Relaxed structures from a DFT study of Pd2B (Pnnm)

They can include metastable forms and reference structures, such as a clean host or a free molecule. Learned potentials proposed many of the starting structures, and made any amorphous part.

A crystal (Pd2B), relaxed in rev-vdW-DF2:
{"group": "Pnnm", "cell": {"a": 4.716, "b": 5.152, "c": 3.142}, "sites": [["B", "2b", 0, 0, 0.5], ["Pd", "4g", 0.2474, 0.8439, 0]]}
